Relaxed structures: P6/mmm TaB2(10-11) on I41/amd Sn(101)

3 cells of TaB2(10-11) on 2 of Sn(101), with [11-2-3] along [1-1-1]; the film is strained by +1.3% and −2.5% in the plane and +0.1% along its normal. The learned potential PET-MAD placed the film on the substrate, for up to three pairs of terminations. DFT then relaxed up to 6 Å on each side of the interface, with the rest of the substrate held and the rest of the film rigid, and the same atoms of each slab alone.

The interface (36 B, 20 Sn and 18 Ta atoms), relaxed in r2SCAN+rVV10:
74
Lattice="4.4237 0 0 1.1468 8.7727 0 0 0 38.4" pbc="T T F"
Sn 4.533 3.974 6.811
Sn 5.106 8.36 6.811
Sn 1.719 1.502 7.417
Sn 2.292 5.889 7.417
Sn 3.417 2.998 9.479
Sn 3.991 7.385 9.479
Sn 0.641 0.561 10.144
Sn 1.215 4.948 10.144
Sn 2.294 2.013 12.273
Sn 2.867 6.4 12.273
Sn 4.505 3.955 12.972
Sn 5.079 8.341 12.972
Sn 1.739 5.488 15.014
Sn 1.214 1.075 15.06
Sn 3.431 3.069 15.729
Sn 3.967 7.386 15.798
Sn 4.787 4.245 18.154
Sn 2.004 1.851 18.332
Sn 2.569 6.08 18.408
Sn 5.423 8.648 18.377
B 2.569 2.295 20.637
B 1.469 5.223 20.644
B 4.783 8.149 20.646
Ta 0.377 1.459 21.078
Ta 3.706 4.389 21.051
Ta 2.601 7.313 21.082
B 2.568 0.624 21.216
B 1.487 3.558 21.179
B 4.806 6.476 21.164
B 1.545 0.257 22.72
B 0.451 3.176 22.701
B 3.786 6.094 22.697
Ta 2.662 2.341 23.081
Ta 1.573 5.26 23.085
Ta 4.903 8.188 23.082
B 0.464 1.511 23.404
B 3.799 4.433 23.398
B 2.702 7.354 23.407
B 3.835 1.113 24.79
B 2.745 4.037 24.791
B 1.652 6.962 24.791
Ta 1.638 0.29 25.152
Ta 0.546 3.214 25.152
Ta 3.881 6.135 25.15
B 2.764 2.381 25.494
B 1.672 5.305 25.494
B 5.003 8.229 25.494
B 1.748 1.998 26.88
B 0.655 4.923 26.88
B 3.987 7.847 26.88
Ta 3.972 1.168 27.226
Ta 2.88 4.092 27.226
Ta 1.787 7.016 27.226
B 1.772 0.339 27.568
B 0.68 3.263 27.568
B 4.012 6.188 27.568
B 4.056 2.868 28.96
B 2.963 5.793 28.96
B 1.871 8.717 28.96
Ta 1.856 2.038 29.28
Ta 0.763 4.962 29.28
Ta 4.095 7.886 29.28
B 4.057 1.201 29.638
B 2.964 4.125 29.638
B 1.872 7.049 29.638
Ta 4.163 2.908 31.265
Ta 3.071 5.832 31.265
Ta 1.978 8.756 31.265
B 3.062 0.827 31.452
B 1.97 3.751 31.452
B 0.877 6.675 31.452
B 1.918 2.062 31.691
B 0.826 4.987 31.691
B 4.157 7.911 31.691

The strained slab of P6/mmm TaB2(10-11) alone (36 B and 18 Ta atoms), relaxed in r2SCAN+rVV10:
54
Lattice="4.4237 0 0 1.1468 8.7727 0 0 0 25.6" pbc="T T F"
B 2.6 2.347 7.269
B 1.508 5.271 7.269
B 4.839 8.196 7.269
B 2.571 0.665 7.528
B 1.479 3.589 7.527
B 4.81 6.513 7.526
Ta 0.374 1.506 7.707
Ta 3.705 4.43 7.707
Ta 2.613 7.354 7.707
B 1.55 0.287 9.336
B 0.458 3.211 9.336
B 3.789 6.135 9.336
Ta 2.659 2.377 9.7
Ta 1.566 5.301 9.7
Ta 4.898 8.225 9.7
B 0.451 1.541 10.013
B 3.783 4.465 10.013
B 2.691 7.389 10.013
B 3.822 1.142 11.404
B 2.73 4.066 11.404
B 1.638 6.99 11.404
Ta 1.624 0.314 11.766
Ta 0.531 3.238 11.766
Ta 3.863 6.162 11.766
B 2.75 2.409 12.109
B 1.658 5.334 12.109
B 4.989 8.258 12.109
B 1.733 2.027 13.495
B 5.065 4.951 13.495
B 3.972 7.875 13.495
Ta 3.958 1.196 13.841
Ta 2.865 4.121 13.841
Ta 1.773 7.045 13.841
B 1.758 0.368 14.183
B 0.666 3.292 14.183
B 3.997 6.216 14.183
B 4.041 2.897 15.575
B 2.949 5.821 15.575
B 1.857 8.745 15.575
Ta 1.841 2.066 15.895
Ta 0.749 4.99 15.895
Ta 4.08 7.915 15.895
B 4.042 1.229 16.253
B 2.95 4.154 16.253
B 1.858 7.078 16.253
Ta 0.817 0.012 17.88
Ta 4.149 2.936 17.88
Ta 3.056 5.861 17.88
B 3.048 0.855 18.067
B 1.955 3.779 18.067
B 5.287 6.704 18.067
B 1.904 2.091 18.306
B 0.811 5.015 18.306
B 4.143 7.939 18.306
